Relaxed surfaces of CuCd2InSe4 (Cm)

Miller indices refer to the conventional cell with roughly a = 15.8 Å, b = 4.3 Å, c = 7.4 Å, beta = 117.8°. A slab's termination, or an adsorbate's site, needn't be the most stable one. Unless it was free, the lattice is the bulk crystal's, which may come from another functional.

A (010) slab with Cd4In2Se10 beyond the crystal's formula (10 Cd, 3 Cu, 5 In and 22 Se atoms), relaxed in r2SCAN+rVV10:
40
Lattice="7.2462 0 0 -0.0049 13.8106 0 0 0 26.9623" pbc="T T F"
Se 4.475 1.876 7.848
Se 3.649 3.834 8.909
Se 3.775 11.322 8.942
Se 1.334 7.64 9.286
In 3.412 0.035 9.374
Se 0.871 0.567 9.437
Cd 1.298 3.066 9.703
Cd 1.596 10.132 9.714
Cd 4.786 10.322 11.196
Se 7.062 4.417 11.322
In 7.121 7.115 11.265
Cd 4.59 3.407 11.371
Se 4.604 7.69 11.399
Se 7.202 11.338 11.352
Se 4.867 0.741 11.506
Cu 7.215 13.732 11.536
Se 0.973 0.874 13.481
Cd 1.096 3.572 13.481
Se 3.527 4.535 13.481
Cu 3.702 7.036 13.481
Se 1.27 7.64 13.481
Cd 1.032 10.285 13.481
Se 3.565 11.16 13.481
In 3.391 13.745 13.481
Cu 7.215 13.732 15.426
Se 4.867 0.741 15.456
Cd 4.59 3.407 15.591
Se 7.062 4.417 15.64
Se 4.604 7.69 15.564
Se 7.202 11.338 15.61
In 7.121 7.115 15.697
Cd 4.786 10.322 15.766
Cd 1.596 10.132 17.249
Cd 1.298 3.066 17.26
Se 0.871 0.567 17.526
In 3.412 0.035 17.588
Se 1.334 7.64 17.677
Se 3.775 11.322 18.02
Se 3.649 3.834 18.053
Se 4.475 1.876 19.115

A (71-1) slab (12 Cd, 6 Cu, 6 In and 24 Se atoms), relaxed in r2SCAN+rVV10 with the first 16 atoms held:
48
Lattice="8.3724 0 0 -2.1189 12.8935 0 0 0 24.8286" pbc="T T F"
In 4.022 9.768 11.078
Cu 0.006 9.856 11.122
Se 2.053 5.466 11.21
Cd 4.033 3.809 11.438
Se 6.201 5.347 11.356
Cd 0.035 3.884 11.523
Se -0.22 12.194 11.716
Se 4.229 12.317 11.806
In 1.921 12.833 13.022
Cu 0.024 0.028 13.066
Se -0.048 8.531 13.154
Se 4.1 8.412 13.3
Cd 1.932 6.874 13.382
Cd 6.306 6.949 13.467
Se -0.202 2.366 13.66
Se 4.247 2.489 13.75
Se -0.122 12.147 7.186
Se 4.044 12.056 7.248
In 1.263 4.079 7.36
Se 4.051 6.399 7.712
Se 0.082 6.541 7.74
Cd 6.188 10.897 8.01
Cd 1.913 10.89 8.089
Cu 3.813 4.213 8.267
In 6.25 6.615 9.017
Cu 2.078 6.674 9.062
Cd 6.266 0.75 9.318
Se -0.098 2.417 9.337
Cd 1.887 0.71 9.379
Se 4.066 2.218 9.376
Se 1.875 9.027 9.884
Se 6.328 9.189 9.98
In 1.934 2.879 14.98
Se 6.237 11.467 15.135
Cu 6.288 2.814 15.195
Cd 0.028 10.022 15.335
Se 2.091 11.673 15.341
Cd 4.133 9.958 15.441
Se 2.233 5.437 15.606
Se 6.088 5.491 15.726
In -0.014 6.615 16.215
Cu 4.147 6.659 16.374
Cd 8.173 0.574 16.696
Cd 4.304 0.95 16.825
Se 1.977 1.914 17.373
Se 6.384 2.177 17.51
Se 3.425 8.495 17.546
Se 0.925 8.629 17.553

A (511) slab (12 Cd, 6 Cu, 6 In and 24 Se atoms), relaxed in r2SCAN+rVV10 with the first 18 atoms held:
48
Lattice="8.3724 0 0 2.1147 12.8956 0 0 0 26.074" pbc="T T F"
Cd 6.32 6.522 11.109
Cd 1.945 6.631 11.077
Se 4.114 6.048 12.503
Se 8.338 6.13 12.673
In 6.137 10.546 12.733
Se 3.995 12 12.712
Cu 2.12 10.468 12.795
Se 8.445 11.866 12.785
Cd 8.217 3.565 13.021
Cd 4.219 3.456 13.053
Se 2.013 2.983 14.447
Se 6.237 3.065 14.617
Cu 8.392 7.403 14.738
In 4.036 7.48 14.677
Se 6.344 8.8 14.728
Se 1.894 8.934 14.656
Cd 2.118 0.39 14.997
Cd 6.116 0.499 14.965
Se 3.663 12.662 8.27
Cd 3.978 0.107 8.43
Se 8.551 12.574 8.471
Se 2.247 5.187 8.837
Se 6.092 5.155 8.836
In 8.368 4.205 9.452
Cu 4.168 4.005 9.579
Cd 3.967 10.528 9.644
Cd 8.355 10.286 9.676
Se 6.118 9.206 10.408
Cu 1.982 0.312 10.63
Se 2.042 9.218 10.68
Se 3.966 1.992 10.785
In 6.263 0.804 10.899
Se 8.554 2.028 10.901
Se 8.171 5.622 16.396
Se 10.402 12.76 16.351
Se 6.246 12.817 16.499
In 2.176 4.474 16.634
Cu 6.056 4.274 16.744
Se 4.282 5.914 16.745
Cd 2.253 10.137 17.175
Cd 6.131 10.308 17.337
Cd 8.326 7.703 17.739
Cu 4.09 1.847 17.883
In 8.127 1.918 17.945
Se 4.199 9.176 18.437
Se 2.075 2.841 18.644
Se 5.969 2.944 18.714
Se 8.415 9.96 18.659

A (511) slab (18 Cd, 9 Cu, 9 In and 36 Se atoms), relaxed in r2SCAN+rVV10 with the first 16 atoms held:
72
Lattice="8.3724 0 0 2.1147 12.8956 0 0 0 31.9052" pbc="T T F"
Se 2.013 2.983 14.447
Se 6.237 3.065 14.617
Cu 8.392 7.403 14.738
In 4.036 7.48 14.677
Se 6.344 8.8 14.728
Se 1.894 8.934 14.656
Cd 2.118 0.39 14.997
Cd 6.116 0.499 14.965
Se 10.399 12.813 16.391
Se 4.136 -0.001 16.56
In 1.935 4.415 16.621
Se 8.166 5.869 16.6
Cu 6.291 4.337 16.682
Se 4.243 5.734 16.672
Cd 2.131 10.22 16.94
Cd 6.129 10.329 16.909
Se 3.676 12.794 8.289
Cd 3.994 0.222 8.513
Se 8.569 12.658 8.564
Se 2.244 4.997 8.693
Se 6.095 5.056 8.758
Cu 4.186 3.914 9.545
In 8.356 4.096 9.46
Cd 3.958 10.645 9.65
Cd 8.405 10.352 9.766
Se 6.121 9.282 10.39
Se 2.107 9.149 10.587
Cu 1.957 0.424 10.657
Cd 2.051 6.498 10.843
Se 3.975 2.016 10.915
Cd 6.26 6.586 10.914
In 6.287 0.851 11.002
Se 8.551 2.108 11.129
Se 4.143 6.122 12.421
Se 8.352 6.33 12.455
Cu 2.167 10.328 12.748
Se 3.985 11.959 12.652
In 6.133 10.512 12.783
Se 8.485 11.785 12.765
Cd 4.199 3.576 13.139
Cd 8.234 3.855 13.225
Se 4.152 9.802 18.439
Se 8.306 10.035 18.402
Se 2.134 2.616 18.525
Se 6.053 2.751 18.487
In 8.194 1.301 18.619
Cu 4.188 1.224 18.681
Cd 8.403 7.503 18.794
Cd 4.089 7.262 18.927
Se 6.297 6.616 20.165
Se 1.996 6.641 20.293
Cu 4.18 11.091 20.51
Se 2.244 12.603 20.638
Se 5.991 12.685 20.555
Cd 1.862 4.08 20.722
Cd 6.25 4.036 20.777
In 8.235 11.608 21.37
Se 3.994 9.248 22.136
Se 4.039 3.676 22.185
In 6.366 8.099 22.343
Se 8.262 3.701 22.359
Cu 2.004 7.665 22.475
Se 8.567 9.335 22.574
Cd 4.01 1.145 22.975
Cd 8.277 1.2 23.079
Cd 4.142 11.343 23.457
In 3.836 5.782 23.697
Cu 8.214 5.607 23.753
Se 8.262 12.824 23.787
Se 6.173 6.596 24.456
Se 1.991 0.629 24.599
Se 1.7 6.689 24.64

A (710) slab (12 Cd, 6 Cu, 6 In and 24 Se atoms), relaxed in r2SCAN+rVV10 with the first 19 atoms held:
48
Lattice="7.2462 0 0 -3.6255 16.2224 0 0 0 24.7779" pbc="T T F"
Cu 3.648 1.055 10.447
Cd 4.874 8.182 10.817
Se 3.54 10.473 10.761
Se 1.282 1.37 11.116
In 3.449 15.376 11.33
Cd 1.034 6.298 11.738
Se -0.04 8.655 11.823
Se 0.975 15.7 12.019
Cu 0.022 13.482 12.232
Se 3.54 6.677 12.546
Cd 4.874 4.387 12.602
Se -2.344 13.797 12.902
In 3.449 11.58 13.115
Cd 1.034 2.502 13.524
Se -0.04 4.86 13.608
Se 0.975 11.904 13.804
Cu 0.022 9.687 14.017
Se 3.54 2.882 14.331
Cd 4.874 0.591 14.388
Se -0.205 2.094 7.018
Se 1.321 8.842 7.418
Cd 1.427 0.36 7.803
Se 3.92 0.447 8.02
In -0.082 6.984 8.277
Se 4.63 7.118 8.398
Cd 0.878 14.391 8.764
Se 3.621 14.434 8.872
Cu 3.772 5.176 9.303
In -0.21 2.899 9.389
Se 1.34 5.086 9.39
Cd -2.324 12.375 9.691
Cd 1.085 9.833 9.752
Se 0.176 12.336 10.059
Se 4.628 3.25 10.304
Se 4.921 9.884 14.561
In 3.276 7.713 14.94
Se 0.025 0.867 15.315
Cd -2.228 14.832 15.484
Se 0.953 8.306 15.743
Cu 0.038 6.046 15.777
Cd 1.471 13.481 15.823
In 3.113 4.527 16.307
Cd 4.246 11.354 16.44
Se 0.068 15.508 16.397
Cu 0.421 2.723 16.53
Se 4.889 6.359 16.505
Se 3.595 13.504 17.386
Se 0.946 4.631 17.571

A (11-2) slab (8 Cd, 4 Cu, 4 In and 16 Se atoms), relaxed in r2SCAN+rVV10 with the first 13 atoms held:
32
Lattice="8.0762 0 0 -2.6452 9.663 0 0 0 25.1082" pbc="T T F"
Cd 0.243 8.92 10.593
Se 4.822 0.991 11.127
Se 3.888 6.851 11.447
In 4.443 9.449 11.567
Cd 6.273 5.695 11.782
Se 0.147 7.225 12.54
Se 1.863 3.679 12.568
Cu 2.193 6.029 13.059
Cd 3.978 2.285 13.282
Se 5.911 4.02 13.816
Se 7.622 0.216 14.136
In 0.101 2.814 14.256
Cd -0.714 8.724 14.471
Se 4.931 7.318 7.198
Cd -0.979 6.429 8.313
Se 1.109 7.946 8.262
Se 2.674 3.933 8.517
Cu 5.563 8.97 8.591
In 3.136 6.458 8.901
Cd 4.827 3.136 9.575
Se -0.945 4.259 9.725
Se 0.823 0.859 10.082
Cu 1.233 3.331 10.292
Se 3.162 6.784 15.051
Cu 2.975 9.071 15.069
Se 3.762 0.741 15.384
Cd 5.36 5.555 16.113
In 1.479 5.684 16.69
Se -0.702 7.131 16.719
Se 0.452 3.211 16.762
Cd 3.054 2.648 16.919
Se 3.692 4.795 18.104

A (401) slab (8 Cd, 4 Cu, 4 In and 16 Se atoms), relaxed in r2SCAN+rVV10 with the first 13 atoms held:
32
Lattice="4.1941 0 0 2.0971 19.3892 0 0 0 23.9907" pbc="T T F"
In 4.194 10.915 9.978
Se 4.194 18.698 10.159
Cd 2.097 4.056 11.013
Se 2.097 12.006 11.196
Cu 2.097 14.48 11.348
Se 4.194 2.668 11.639
Cd 4.194 7.656 12.351
Se 4.194 15.103 12.389
In 4.194 17.686 12.558
Se 2.097 6.079 12.739
Cd 2.097 10.827 13.594
Se 2.097 18.777 13.777
Cu 4.194 1.862 13.928
Se 4.194 1.502 7.199
Se 4.194 11.607 7.485
Cd 2.097 13.096 7.895
In 4.194 3.723 8.187
Se 2.097 15.592 8.237
Se 2.097 5.286 8.513
Cu 2.097 7.439 9.442
Cd 4.194 0.837 9.714
Cd 4.194 16.01 9.68
Se 4.194 8.341 9.804
Se 4.194 9.453 14.2
Se 2.097 2.25 14.949
In 2.097 4.781 15.124
Cd 4.194 14.122 15.346
Cu 4.194 7.56 15.411
Se 2.097 12.672 15.419
Cd 2.097 17.183 15.854
Se 4.194 5.613 16.5
Se 4.194 16.222 16.911
